Relaxed structures: amorphous SiO2/HfO2 with an oxide layer of 75% Sr and 25% Gd

Each slab has the added oxide between SiO2 below and HfO2 above. Learned potentials melted, quenched and relaxed it. DFT then relaxed only its middle, for up to 12 steps.

A slab (Gd2Hf24O105Si24Sr6), relaxed in r2SCAN:
161
Lattice="10.5 0 0 0 10.5 0 0 0 30" pbc="T T F"
O 2.996 5.014 5.477
O 5.246 6.572 5.818
O 5.366 3.873 5.878
Si 4.455 5.193 6.18
O 0.257 4.085 6.441
O 7.318 8.254 6.412
Si 1.819 4.564 6.544
O 7.016 1.911 6.617
O 10.146 8.079 6.766
Si 5.887 7.631 6.902
O 3.101 0.407 6.998
Si 5.922 2.995 7.138
O 2.465 3.141 7.066
O 1.563 6.036 7.208
Si 8.675 8.676 7.25
O 4.772 8.794 7.155
O 8.685 10.321 7.299
Si 0.922 7.451 7.647
O 2.119 8.527 7.584
Si 8.118 1.306 7.651
Si 3.167 1.871 7.746
Si 3.418 9.474 7.731
O 9.255 2.443 7.762
O 4.248 5.209 7.838
O 4.739 2.2 7.894
Si 10.026 3.853 7.895
O 6.521 4.073 8.229
O 9.201 5.213 8.295
O 6.17 6.789 8.276
Si 5.619 5.339 8.748
O 8.483 7.932 8.676
O 0.644 3.569 9.049
O 7.323 1.287 9.065
O 0.328 7.123 9.14
O 2.486 1.594 9.201
Si 9.276 6.598 9.194
O 3.622 9.763 9.334
O 0.972 10.048 9.836
Si 2.441 0.205 9.982
Si 7.402 0.409 10.438
O 5.456 5.385 10.367
O 6.384 9.727 10.459
Si 0.157 3.23 10.59
O 8.735 6.495 10.736
O 8.949 10.419 10.678
O 9.155 3.59 10.832
Si 10.491 0.075 11.045
O 0.372 1.666 11.19
Sr 4.815 8.33 11.21
O 2.84 0.344 11.5
O 1.168 4.15 11.483
O 7.088 1.406 11.755
Si 5.21 5.111 11.97
O 3.59 5.061 12.117
O 0.271 7.074 12.239
Si 9.182 6.824 12.262
O 0.403 9.675 12.335
O 2.735 8.117 12.418
O 5.849 3.78 12.632
Si 2.289 4.188 12.61
Si 1.196 8.295 12.808
Si 3.086 1.093 12.891
O 2.742 2.654 12.86
O 5.729 6.378 12.866
O 4.671 0.868 13.005
O 8.435 8.118 12.99
Si 6.255 0.918 13.059
Sr 8.681 3.214 13.071
O 8.773 5.679 13.339
O 6.734 9.947 13.441
O 1.798 4.864 13.984
O 2.272 0.463 14.1
Si 8.005 9.216 14.139
O 6.599 1.966 14.265
Si 5.784 3.427 14.3
Sr 3.507 6.582 14.393
O 1.141 8.118 14.453
Hf 7.106 6.289 14.671
O 4.369 3.603 14.923
O 6.976 4.308 14.94
O 9.061 10.083 14.957
O 10.028 3.449 15.125
O 7.237 8.327 15.31
Gd 0.074 5.425 15.405
Hf 2.059 9.617 15.577
Sr 2.208 2.869 15.718
O 5.481 6.574 15.769
O 3.737 8.673 15.764
O 8.533 6.146 16.096
O 2.477 0.684 16.748
Hf 5.47 8.355 16.776
Sr 8.637 2.54 16.874
Gd 8.787 9.18 17.114
O 0.714 9.339 17.064
O 1.381 4.959 17.168
O 6.546 10.107 17.303
O 0.643 2.394 17.656
O 6.886 7.535 17.984
Hf 1.121 0.509 18.143
Hf 8.164 5.907 18.069
O 9.515 0.474 18.271
O 9.535 7.462 18.326
O 9.359 4.378 18.369
O 6.636 4.601 18.424
O 4.578 8.243 18.587
O 4.576 1.312 18.746
Hf 0.785 3.969 18.78
Hf 6.171 0.324 19.13
O 7.468 1.733 19.578
O 2.244 0.204 19.743
O 2.443 3.265 19.672
O 7.706 9.281 19.795
Hf 6.108 7.878 19.886
Hf 9.174 0.971 20.238
Hf 3.462 1.766 20.247
O 7.749 6.422 20.162
Sr 2.508 8.236 20.226
Hf 6.323 4.542 20.294
Hf 9.342 7.855 20.261
O 10.32 2.509 20.473
O 5.223 6.17 20.651
O 0.227 6.537 20.687
O 5.295 9.695 20.658
O 10.285 9.683 20.666
O 5.207 2.95 20.752
O 3.799 1.042 22.341
O 9.05 1.042 22.331
O 3.801 4.52 22.34
O 9.051 4.519 22.332
O 3.813 8.03 22.336
O 9.064 8.03 22.327
O 1.081 1.032 22.537
O 6.328 1.032 22.536
O 1.081 4.526 22.538
O 6.33 4.526 22.536
O 1.091 8.029 22.527
O 6.339 8.03 22.524
Hf 5.212 2.779 22.827
Hf 10.464 2.778 22.82
Hf 5.225 6.278 22.818
Hf 10.477 6.277 22.814
Hf 5.224 9.78 22.82
Hf 10.477 9.779 22.812
Hf 2.554 1.03 23.928
Hf 7.807 1.031 23.919
Hf 2.556 4.525 23.927
Hf 7.808 4.525 23.92
Hf 2.562 8.028 23.921
Hf 7.814 8.028 23.912
O 3.85 2.781 24.309
O 6.659 2.78 24.349
O 9.101 2.78 24.3
O 1.417 6.282 24.345
O 3.858 6.278 24.291
O 6.669 6.283 24.34
O 9.109 6.277 24.282
O 1.417 9.775 24.343
O 3.858 9.781 24.292
O 6.67 9.777 24.342
O 9.109 9.782 24.281
O 1.407 2.778 24.35

A slab (Gd2Hf24O105Si24Sr6), relaxed in r2SCAN:
161
Lattice="10.5 0 0 0 10.5 0 0 0 29" pbc="T T F"
O 10.183 8.895 5.156
O 0.717 1.18 5.38
O 9.416 6.224 5.428
O 10.373 3.712 5.505
O 7.665 4.291 5.777
O 4.187 0.811 5.874
O 5.076 3.48 5.919
Si 9.2 7.764 5.922
Si 0.645 10.102 5.851
O 7.568 8.087 5.976
O 2.205 9.547 6.007
O 2.51 2.918 6.056
Si 9.216 4.729 6.081
Si 0.905 2.618 6.182
O 4.89 8.663 6.329
Si 3.995 2.358 6.448
Si 6.223 4.49 6.525
O 5.842 6.102 6.487
Si 3.746 9.859 6.548
Si 6.169 7.696 6.785
O 10.27 10.38 7.185
O 9.73 7.758 7.457
O 9.373 4.705 7.711
O 0.59 2.769 7.802
O 4.166 2.169 8.069
O 6.368 3.982 8.053
Si 9.988 9.17 8.199
O 3.679 10.112 8.168
O 6.127 0.39 8.35
O 6.428 7.874 8.409
Si 10.389 3.931 8.724
Si 4.596 0.791 8.831
O 0.977 9.071 8.819
O 8.571 9.499 8.876
O 0.678 5.098 9.447
Si 7.239 10.171 9.503
Si 6.457 4.554 9.678
O 9.763 2.914 9.843
O 2.157 7.182 9.933
Si 5.921 7.712 9.879
O 6.177 6.136 10.064
O 4.411 8.217 10.056
O 3.059 4.818 10.326
Si 1.358 8.53 10.263
O 4.46 0.435 10.437
O 7.921 4.437 10.402
Si 1.754 5.731 10.437
O 7.641 0.802 10.557
O 6.744 8.947 10.556
O 5.386 3.925 10.787
Si 3.947 9.461 10.987
O 2.316 9.615 11.001
Si 8.991 3.391 11.181
O 0.097 8.161 11.187
Si 4.082 4.618 11.569
O 1.192 5.905 11.981
O 7.876 2.647 12.128
Si 7.771 1 12.195
O 4.475 6.101 12.192
O 10.092 3.825 12.259
Si 0.109 7.127 12.506
O 4.185 8.888 12.491
O 3.294 3.791 12.678
O 9.12 6.653 12.748
Sr 7.2 5.306 12.815
O 6.415 0.379 12.89
O 9.062 0.427 12.927
Si 4.598 7.428 13.205
Hf 1.355 3.807 13.347
O 6.184 7.471 13.51
O 0.709 7.957 13.734
Sr 8.23 8.801 13.809
Sr 1.998 10.032 13.796
O 1.528 2.046 14.163
O 5.806 2.367 14.279
Si 5.911 0.72 14.467
O 3.802 7.314 14.59
O 4.376 0.326 14.892
O 1.16 4.775 14.92
O 6.317 4.951 14.978
O 7.106 0.073 15.371
Si 6.135 3.412 15.486
Sr 9.498 1.611 15.581
Gd 5.802 7.006 15.839
Sr 1.364 6.94 15.913
Gd 2.949 1.812 15.955
O 7.746 7.979 15.999
O 1.145 10.496 16.027
O 7.508 2.916 16.117
O 4.786 3.374 16.441
Hf 7.768 9.392 17.421
O 10.05 3.048 17.643
Sr 8.106 4.629 17.593
O 5.75 8.326 17.614
O 9.85 8.483 17.554
O 9.331 0.419 17.73
O 5.838 5.693 17.742
O 2.622 8.542 17.747
O 2.959 0.629 17.82
O 2.513 3.204 17.758
O 2.608 5.745 17.845
O 10.128 5.885 17.758
Hf 0.825 9.784 17.908
O 6.111 0.282 17.957
Hf 4.227 4.479 18.15
Hf 0.904 4.372 18.341
Hf 4.359 9.659 18.318
O 7.819 8.247 19.094
O 7.787 2.877 19.172
Hf 9.53 1.793 19.28
O 4.558 2.901 19.309
Hf 9.664 7.177 19.261
Hf 6.293 1.623 19.438
Hf 2.642 1.853 19.421
Hf 6.145 7.013 19.362
Hf 2.572 7.162 19.408
O 0.873 8.269 19.547
O 0.915 0.5 19.588
O 4.358 8.205 19.705
O 0.913 2.996 19.789
O 4.353 5.665 19.833
O 7.88 5.868 19.791
O 4.339 0.435 19.908
O 7.931 0.487 19.934
O 0.943 5.733 19.89
O 2.638 1.632 21.484
O 6.137 1.63 21.485
O 9.643 1.634 21.486
O 2.636 6.882 21.483
O 6.14 6.878 21.48
O 9.648 6.884 21.483
O 2.634 4.354 21.681
O 6.136 4.352 21.677
O 9.637 4.355 21.677
O 2.639 9.605 21.684
O 6.137 9.602 21.678
O 9.639 9.605 21.683
Hf 0.888 0.22 21.97
Hf 4.387 0.218 21.969
Hf 7.887 0.217 21.97
Hf 0.886 5.471 21.967
Hf 4.385 5.467 21.963
Hf 7.886 5.467 21.965
Hf 2.633 2.882 23.069
Hf 6.134 2.88 23.069
Hf 9.637 2.884 23.07
Hf 2.638 8.131 23.069
Hf 6.137 8.128 23.067
Hf 9.64 8.133 23.071
O 0.887 1.59 23.442
O 4.385 1.585 23.442
O 7.883 1.585 23.441
O 0.887 6.838 23.443
O 4.388 6.833 23.436
O 7.888 6.835 23.436
O 0.883 4.032 23.496
O 4.386 4.026 23.491
O 7.885 4.028 23.492
O 0.889 9.28 23.5
O 4.389 9.275 23.494
O 7.886 9.277 23.495

A slab (Gd2Hf24O105Si24Sr6), relaxed in r2SCAN:
161
Lattice="10.5 0 0 0 10.5 0 0 0 29" pbc="T T F"
O 1.71 0.561 5.173
O 2.025 3.406 5.3
O 8.828 3.955 5.611
O 2.77 6.049 5.563
O 9.518 6.581 5.552
O 10.242 9.147 5.646
O 4.935 7.755 5.676
O 2.35 8.626 5.681
Si 1.447 2 5.894
O 10.325 1.927 6.016
Si 1.227 9.735 6.016
O 7.623 1.511 6.121
Si 3.375 7.465 6.131
O 7.717 8.217 6.227
Si 2.111 4.739 6.276
Si 9.323 7.994 6.335
Si 8.882 2.516 6.388
Si 9.522 5.212 6.395
Si 6.15 8.318 6.647
O 5.924 9.937 6.739
O 0.576 4.932 6.775
Si 6.875 0.625 7.287
O 2.175 1.933 7.351
O 3.033 4.495 7.572
O 1.116 10.161 7.606
O 8.635 5.38 7.763
O 3.365 7.484 7.756
O 9.944 7.774 7.841
O 8.842 2.826 7.986
O 5.944 7.46 8.027
O 8.086 10.448 8.132
O 5.98 1.523 8.28
Si 1.67 0.915 8.503
Si 8.258 4.146 8.738
Si 4.543 7.228 8.846
O 6.67 3.954 8.961
Si 3.361 4.372 9.144
O 0.667 1.837 9.427
Si 9.857 8.126 9.386
O 2.865 0.454 9.53
Si 5.86 2.644 9.451
O 4.303 3.118 9.491
O 4.208 5.751 9.501
O 10.268 9.687 9.622
Si 8.661 10.111 9.63
O 8.291 8.419 9.879
O 2.03 4.044 10.051
O 4.463 8.252 10.075
O 8.866 4.49 10.182
O 0.128 7.07 10.307
Si 1.177 2.769 10.672
O 8.321 0.519 10.825
O 6.42 2.326 10.881
Si 3.136 0.664 11.143
O 2.051 1.778 11.627
Si 4.251 8.597 11.639
O 0.031 3.291 11.684
Si 9.139 4.137 11.749
O 4.507 1.079 11.796
O 2.958 9.613 11.806
Si 0.231 6.737 11.878
O 1.662 6.101 12.147
Gd 6.691 0.517 12.244
Sr 7.403 7.301 12.153
O 5.675 9.041 12.208
O 9.577 5.676 12.336
O 3.909 7.306 12.546
O 7.997 3.654 12.7
Sr 5.389 3.353 12.859
O 10.41 7.994 12.854
Si 2.85 6.304 13.234
O 8.162 9.3 13.425
O 3.583 4.915 13.562
O 0.104 0.036 13.703
Si 9.721 9.236 13.77
O 6.157 1.012 14.3
O 7.009 6.699 14.368
Sr 2.287 9.64 14.439
O 2.216 6.878 14.609
O 6.387 3.538 15.087
Sr 10.287 2.098 15.195
Gd 10.492 6.091 15.262
O 10.012 8.513 15.31
O 1.155 4.283 15.406
Sr 6.583 8.96 15.422
O 3.822 2.852 15.485
Hf 3.13 4.639 15.586
Hf 6.8 5.306 15.689
O 1.554 0.705 15.926
Hf 5.501 1.875 15.922
O 4.844 5.715 16.105
O 8.768 5.055 16.165
O 8.514 10.291 16.507
O 4.991 10.441 16.48
Si 9.449 8.985 16.839
O 8.387 7.84 17.306
O 0.141 6.45 17.418
O 6.766 1.949 17.505
O 2.833 5.517 17.477
Hf 1.558 0.544 17.816
O 10.139 1.674 17.842
O 6.765 5.716 17.788
O 0.069 9.422 17.905
O 3.379 1.498 17.965
Hf 8.768 5.885 18.1
Hf 4.755 5.924 18.217
O 5.2 8.094 18.175
Hf 8.057 0.791 18.278
O 2.773 9.508 18.334
Hf 4.644 10.152 18.395
Hf 1.269 5.308 18.667
O 4.609 4.087 18.959
O 9.846 4.405 18.973
O 6.878 9.832 19.003
O 1.748 3.479 19.325
Hf 3.608 2.588 19.614
Hf 6.721 7.869 19.646
Hf 10.386 2.545 19.664
O 8.356 6.744 19.896
O 4.808 0.977 20.028
O 1.365 1.067 19.979
O 8.726 1.394 20.049
O 1.576 6.465 20.101
O 5.267 6.554 20.102
Sr 1.248 8.828 20.07
O 3.286 2.52 21.734
O 6.786 2.527 21.739
O 10.28 2.524 21.728
O 3.294 7.768 21.729
O 6.801 7.775 21.733
O 10.285 7.77 21.724
O 3.291 5.241 21.93
O 6.79 5.248 21.936
O 10.29 5.242 21.926
O 3.293 10.493 21.921
O 6.791 10.497 21.929
O 10.287 10.496 21.918
Hf 1.539 1.108 22.207
Hf 5.041 1.111 22.22
Hf 8.539 1.115 22.213
Hf 1.54 6.354 22.211
Hf 5.041 6.359 22.218
Hf 8.543 6.363 22.215
Hf 3.287 3.77 23.322
Hf 6.788 3.777 23.326
Hf 10.286 3.771 23.318
Hf 3.292 9.022 23.312
Hf 6.796 9.025 23.318
Hf 10.291 9.024 23.308
O 1.531 2.474 23.683
O 5.034 2.477 23.695
O 8.539 2.482 23.691
O 1.538 4.918 23.745
O 5.035 4.92 23.75
O 8.54 4.925 23.747
O 1.54 7.727 23.677
O 5.046 7.728 23.688
O 8.55 7.731 23.69
O 1.542 10.168 23.733
O 5.041 10.168 23.742
O 8.544 10.175 23.74

A slab (Gd2Hf24O105Si24Sr6), relaxed in r2SCAN:
161
Lattice="10.5 0 0 0 10.5 0 0 0 29" pbc="T T F"
O 8.546 9.016 5.099
O 9.991 1.163 5.296
O 8.214 6.169 5.329
O 1.482 3.083 5.725
O 9.409 3.753 5.742
O 6.736 4.058 5.925
Si 7.879 7.685 5.863
Si 9.007 10.452 5.851
O 2.165 5.665 6.008
O 6.249 7.796 6.018
O 7.59 0.715 6.068
Si 10.462 2.546 6.085
Si 8.198 4.75 6.172
O 4.088 3.887 6.345
O 3.49 7.952 6.312
Si 2.477 4.132 6.493
O 5.176 10.099 6.534
Si 4.969 8.501 6.756
Si 2.273 7.023 6.906
Si 5.566 3.624 6.974
O 0.841 7.789 6.956
Si 6.334 0.602 7.086
O 9.816 9.944 7.176
O 5.664 2.043 7.286
O 8.616 7.689 7.301
O 10.492 2.224 7.668
Si 10.016 8.405 7.677
O 8.33 4.993 7.789
O 2.137 4.033 8.078
O 4.992 8.235 8.345
O 5.89 4.426 8.373
O 2.608 6.528 8.431
O 6.987 0.029 8.451
Si 7.31 4.896 9.053
Si 0.192 1.79 9.209
Si 2.622 5.134 9.232
O 10.19 8.27 9.248
O 1.302 0.64 9.526
O 9.228 1.395 9.794
O 4.114 5.022 9.812
Si 4.469 8.662 9.825
O 2.928 9.184 9.883
O 7.872 3.701 9.957
O 6.685 6.047 10.018
O 0.54 3.033 10.14
Si 6.966 10.39 10.071
O 5.522 9.736 10.448
O 1.696 5.174 10.582
O 8.216 9.487 10.58
Si 8.262 2.341 10.707
Si 5.171 5.862 10.703
Si 9.62 8.653 10.709
Si 1.839 10.12 10.681
O 6.943 1.358 10.811
O 4.58 7.397 10.834
Si 1.504 3.646 11.277
O 0.457 9.449 11.32
O 2.9 2.986 11.504
O 9.362 7.342 11.57
O 2.643 0.129 11.997
O 8.746 2.773 12.156
O 5.196 5.33 12.192
O 0.622 3.846 12.636
Sr 4.915 2.918 12.669
Sr 2.264 6.312 13.036
Si 9.201 7.116 13.234
Si 9.919 2.932 13.305
O 8.144 5.89 13.393
Sr 6.086 7.502 13.361
Si 3.362 10.209 13.425
O 4.892 0.351 13.515
O 3.269 8.614 13.652
O 10.236 1.467 13.835
O 0.2 7.049 13.811
O 8.452 8.443 13.796
Sr 0.311 9.65 14.176
O 2.563 0.442 14.641
O 9.32 3.71 14.589
O 3.682 3.436 14.691
O 7.292 0.508 14.809
Si 5.754 0.163 14.992
O 5.899 5.671 14.983
Hf 7.79 4.955 15.201
O 2.916 6.204 15.303
O 5.534 9.091 15.364
Gd 8.898 1.736 15.854
Hf 2.993 2.011 15.907
O 7.008 3.137 15.899
Hf 4.326 5.023 15.939
O 4.963 1.117 16.095
O 8.714 6.246 16.216
Gd 3.522 8.236 16.27
Sr 7.968 8.767 16.258
O 10.041 10.339 16.302
O 1.201 2.716 16.354
O 1.432 8.289 16.883
Sr 0.48 5.9 16.976
O 4.051 3.415 17.252
O 4.47 6.57 17.297
O 2.333 0.687 17.631
O 7.464 0.829 17.589
Hf 6.062 2.328 17.629
Hf 0.645 9.777 17.933
O 9.476 3.408 17.961
O 6.886 7.551 18.053
O 6.568 4.142 18.176
Hf 0.789 2.634 18.283
O 1.807 4.387 18.586
O 9.413 8.98 18.593
O 4.281 9.013 18.707
O 10.195 0.985 18.861
Hf 5.2 7.169 19.049
O 4.657 1.865 19.132
O 9.462 5.868 19.085
Hf 3.547 3.77 19.349
Hf 8.167 4.253 19.287
Hf 3.365 0.223 19.361
Hf 8.33 0.416 19.359
Hf 8.345 7.469 19.39
O 4.273 5.53 19.669
O 1.734 9.569 19.74
O 7.458 2.246 19.802
O 2.097 2.187 19.859
O 7.228 9.305 19.948
O 6.995 5.93 19.958
O 3.156 0.504 21.474
O 8.408 0.506 21.483
O 3.155 4.008 21.476
O 8.405 4.01 21.483
O 3.157 7.507 21.474
O 8.408 7.505 21.482
O 0.629 0.511 21.674
O 5.881 0.513 21.674
O 0.627 4.011 21.671
O 5.88 4.013 21.674
O 0.63 7.51 21.673
O 5.881 7.513 21.676
Hf 1.743 2.262 21.959
Hf 6.995 2.262 21.966
Hf 1.744 5.761 21.959
Hf 6.995 5.762 21.968
Hf 1.745 9.261 21.959
Hf 6.996 9.262 21.967
Hf 4.408 0.51 23.059
Hf 9.66 0.511 23.066
Hf 4.408 4.011 23.06
Hf 9.66 4.011 23.065
Hf 4.408 7.511 23.061
Hf 9.66 7.51 23.065
O 3.113 2.259 23.43
O 8.365 2.262 23.439
O 3.115 5.762 23.431
O 8.366 5.763 23.441
O 3.115 9.259 23.432
O 8.366 9.258 23.44
O 0.306 2.262 23.487
O 5.554 2.261 23.487
O 0.308 5.76 23.486
O 5.555 5.761 23.488
O 0.307 9.262 23.486
O 5.555 9.263 23.487

A slab (Gd2Hf24O105Si24Sr6), relaxed in r2SCAN:
161
Lattice="10.5 0 0 0 10.5 0 0 0 29" pbc="T T F"
O 1.194 2.421 5.044
O 9.444 0.815 5.403
O 1.853 4.984 5.426
O 3.773 2.955 5.469
O 1.628 7.661 5.521
O 3.962 6.274 5.747
O 5.391 8.342 5.677
O 7.312 9.922 5.702
O 5.031 0.62 5.818
Si 2.246 3.444 5.761
O 1.341 10.381 5.822
Si 0.433 1.247 5.865
O 9.752 8.802 5.992
Si 2.404 6.354 6.116
O 6.418 5.698 6.248
Si 0.856 8.887 6.26
Si 5.823 9.786 6.291
Si 8.786 10.09 6.255
Si 4.861 2.137 6.376
O 6.269 3.005 6.388
Si 5.295 6.881 6.391
Si 6.443 4.4 7.241
O 0.125 1.775 7.369
O 2.088 3.343 7.36
O 2.34 6.485 7.745
O 4.353 1.982 7.927
O 1.108 8.76 7.857
O 5.719 9.681 7.92
O 8.699 10.322 7.87
O 5.27 7.155 7.993
O 5.158 4.375 8.236
Si 0.986 2.712 8.349
O 7.704 4.504 8.272
Si 1.553 7.498 8.759
Si 5.941 8.342 8.849
Si 4.357 3.212 9.013
O 0.121 3.906 8.996
O 7.515 8.291 9.173
Si 8.634 9.527 9.326
O 1.513 1.684 9.483
O 0.486 6.551 9.511
O 3.029 3.942 9.642
Si 8.016 4.193 9.832
O 2.471 8.067 9.943
O 8.49 2.653 10.04
Si 0.117 5.096 10.05
O 9.951 8.975 9.973
O 5.056 8.518 10.224
O 7.988 0.113 10.396
O 5.037 2.626 10.381
O 3.36 0.045 10.466
O 9.08 5.227 10.495
Si 2.174 1.075 10.829
O 6.761 4.419 10.832
Si 3.582 8.935 10.811
Si 8.29 1.48 11.158
Si 2.538 3.955 11.2
O 1.076 4.675 11.275
Si 6.022 3.161 11.541
O 2.56 2.413 11.699
O 1.163 0.261 11.794
Sr 0.485 8.16 11.852
O 6.964 1.93 12.009
O 3.463 4.904 12.088
O 9.463 1.513 12.27
O 3.145 8.65 12.318
Si 0.142 0.681 13.045
O 5.564 3.733 12.979
Si 4.217 4.593 13.495
O 10.173 9.729 13.554
O 0.957 1.403 14.221
O 4.739 5.934 14.156
Sr 7.157 6.166 14.313
O 3.503 3.51 14.412
Sr 2.482 9.553 14.457
O 9.242 7.049 14.681
Sr 5.999 2.348 15.142
O 4.721 0.275 15.178
O 0.468 4.61 15.521
Sr 8.778 9.446 15.557
Gd 1.83 2.968 15.683
O 7.154 4.493 16.018
O 1.097 7.799 15.992
Hf 10.309 6.303 16.108
O 7.671 1.001 16.217
O 6.809 7.906 16.321
Sr 4.448 6.471 16.42
O 3.636 8.844 16.649
Si 4.258 10.358 16.644
O 2.924 0.874 16.921
O 3.085 4.335 17.002
O 8.734 6.352 17.696
O 5.393 0.006 17.87
Hf 7.54 4.443 17.901
O 8.774 2.814 17.986
Hf 7.496 1.147 18.105
O 6.156 2.853 18.136
Gd 1.85 8.179 18.072
O 0.715 6.134 18.163
Hf 7.291 7.782 18.183
O 8.174 9.654 18.222
O 0.471 10.027 18.229
O 1.122 2.807 18.317
O 6.106 6.035 18.281
Hf 2.159 4.725 18.628
O 3.305 6.571 18.712
Hf 1.964 0.91 18.75
O 2.974 9.647 19.298
O 3.654 1.475 19.676
Hf 9.969 2.843 19.692
O 8.827 4.604 19.709
O 8.848 1.083 19.769
Hf 5.061 2.862 19.842
Hf 4.864 6.127 19.846
Hf 9.925 6.293 19.779
Hf 9.704 9.707 19.773
Hf 4.784 10.066 19.796
O 3.696 4.368 19.856
O 8.649 7.868 19.876
O 5.725 8.158 19.898
O 0.68 8.065 20.21
O 0.779 1.129 20.349
O 6.142 1.079 20.257
O 0.809 4.589 20.297
O 6.143 4.564 20.347
O 4.862 2.839 21.915
O 10.113 2.84 21.913
O 4.861 6.342 21.913
O 10.111 6.342 21.912
O 4.861 9.84 21.912
O 10.112 9.842 21.911
O 2.14 2.833 22.109
O 7.39 2.835 22.11
O 2.14 6.332 22.109
O 7.39 6.332 22.111
O 2.14 9.833 22.109
O 7.39 9.833 22.108
Hf 1.026 1.083 22.398
Hf 6.277 1.083 22.397
Hf 1.027 4.583 22.397
Hf 6.277 4.585 22.398
Hf 1.028 8.084 22.395
Hf 6.277 8.083 22.397
Hf 3.613 2.832 23.499
Hf 8.864 2.834 23.499
Hf 3.612 6.333 23.498
Hf 8.864 6.333 23.497
Hf 3.613 9.832 23.497
Hf 8.863 9.833 23.498
O 2.468 1.082 23.923
O 4.908 1.085 23.869
O 7.718 1.083 23.922
O 10.159 1.088 23.871
O 2.467 4.582 23.924
O 4.908 4.587 23.87
O 7.718 4.583 23.926
O 10.159 4.589 23.867
O 2.467 8.082 23.921
O 4.908 8.088 23.87
O 7.718 8.083 23.923
O 10.159 8.088 23.868

A slab (Gd2Hf24O105Si24Sr6), relaxed in r2SCAN:
161
Lattice="10.5 0 0 0 10.5 0 0 0 29" pbc="T T F"
O 4.05 3.231 5.143
O 6.595 4.036 5.215
O 1.349 4.02 5.395
O 7.47 6.649 5.406
O 6.12 1.372 5.552
O 3.249 5.728 5.625
O 5.039 7.69 5.561
Si 5.555 2.891 5.727
O 9.084 4.483 5.814
O 6.96 9.418 5.762
Si 2.902 4.169 5.875
Si 7.578 5.099 5.98
Si 6.583 7.89 6.042
O 8.576 0.774 6.234
Si 0.034 3.964 6.38
Si 3.808 7.034 6.39
Si 7.029 0.372 6.488
O 2.605 8.134 6.499
O 0.534 10.145 6.731
O 0.008 2.388 6.767
Si 9.966 0.881 7.044
O 5.448 2.96 7.334
Si 1.488 8.949 7.385
O 2.979 3.756 7.466
O 6.995 5.216 7.515
O 0.316 5.029 7.571
O 6.71 7.757 7.666
O 4.504 6.445 7.764
O 0.514 7.755 7.941
O 6.599 0.377 8.113
Si 6.077 6.374 8.233
Si 4.164 3.02 8.291
O 2.411 9.719 8.471
O 9.461 0.794 8.574
Si 0.559 6.25 8.582
O 3.743 1.508 8.699
Si 2.606 0.553 9.386
O 1.812 5.935 9.468
O 9.693 6.242 9.577
Si 6.936 0.685 9.749
O 1.109 1.302 9.802
O 4.448 3.687 9.755
O 6.157 6.363 9.786
Si 10.063 0.566 10.029
O 6.297 2.11 10.101
O 6.254 9.866 10.481
O 8.51 0.779 10.655
Sr 1.981 4.003 10.726
O 0.104 9.669 10.66
O 3.22 0.117 10.802
Si 5.641 6.044 11.239
Si 9.837 6.289 11.168
Si 5.5 3.06 11.302
O 6.274 4.581 11.603
O 4.093 5.942 11.675
O 0.592 7.211 11.666
O 10.14 4.831 11.816
O 8.585 7.075 11.868
Si 0.554 8.786 11.938
Si 6.038 9.09 11.887
O 6.035 7.463 11.995
O 4.011 3.385 12.139
Si 3.188 10.196 12.352
O 6.023 2.076 12.542
O 2.027 9.04 12.529
O 4.695 9.595 12.663
O 7.391 9.432 12.758
Si 3.785 4.836 12.869
O 10.454 2.5 13.041
Si 8.46 8.205 13.05
O 9.902 9.039 13.091
O 2.261 5.005 13.193
Sr 8.16 1.51 13.294
Si 9.944 4.011 13.26
O 2.846 0.79 13.421
O 8.35 4.05 13.596
O 4.779 5.042 14.159
O 8.078 7.524 14.423
Sr 4.903 1.235 14.556
O 0.118 4.79 14.551
Gd 7.045 5.45 14.624
Sr 1.548 6.846 14.623
Sr 1.078 1.077 14.985
O 7.08 0.831 15.62
O 3.129 2.55 15.833
O 0.692 9.047 15.804
O 9.371 2.399 15.883
Hf 4.135 4.211 16.014
O 6.151 3.642 16.098
O 8.503 5.5 16.231
O 3.014 5.842 16.339
Hf 9.981 4.169 16.355
Sr 8.476 9.064 16.422
O 3.618 9.381 16.621
O 6.229 6.994 16.913
Hf 7.521 2.174 16.971
Hf 1.728 9 17.457
O 1.115 0.454 17.7
O 0.961 4.043 17.715
O 0.921 7.089 17.739
Hf 4.903 8.3 17.672
O 8.516 0.58 18.02
O 8.735 3.849 18.04
O 3.785 4.029 17.964
Hf 7.685 5.848 18.093
Gd 2.398 2.198 18.212
O 8.738 7.529 18.222
Hf 2.45 5.779 18.397
O 3.295 7.666 18.592
O 6.297 2.071 18.656
O 5.991 9.58 18.651
O 6.22 5.149 19.101
Hf 10.174 0.441 19.424
O 0.686 9.119 19.354
Hf 10.242 7.3 19.485
Hf 7.124 0.42 19.603
O 0.7 2.192 19.638
Hf 4.932 3.808 19.623
Hf 10.142 3.909 19.577
O 0.866 5.568 19.742
O 8.852 5.63 19.936
O 3.643 2.219 19.983
O 3.569 5.338 20.019
O 8.635 9.537 20.044
O 8.692 1.953 20.091
O 4.826 0.393 21.637
O 10.075 0.393 21.631
O 4.824 3.889 21.638
O 10.073 3.89 21.633
O 4.821 7.387 21.632
O 10.071 7.388 21.626
O 2.296 0.392 21.831
O 7.543 0.388 21.828
O 2.293 3.89 21.832
O 7.542 3.887 21.831
O 2.29 7.39 21.821
O 7.541 7.389 21.82
Hf 3.41 2.142 22.122
Hf 8.659 2.139 22.115
Hf 3.407 5.641 22.116
Hf 8.657 5.639 22.11
Hf 3.407 9.139 22.113
Hf 8.657 9.138 22.108
Hf 0.821 0.388 23.219
Hf 6.072 0.386 23.222
Hf 0.818 3.89 23.221
Hf 6.071 3.888 23.223
Hf 0.818 7.389 23.213
Hf 6.07 7.387 23.216
O 1.964 2.14 23.645
O 4.773 2.142 23.602
O 7.216 2.136 23.642
O 10.021 2.142 23.593
O 1.963 5.642 23.64
O 4.771 5.642 23.593
O 7.215 5.64 23.637
O 10.02 5.644 23.589
O 1.965 9.136 23.638
O 4.773 9.137 23.588
O 7.216 9.135 23.638
O 10.022 9.14 23.583
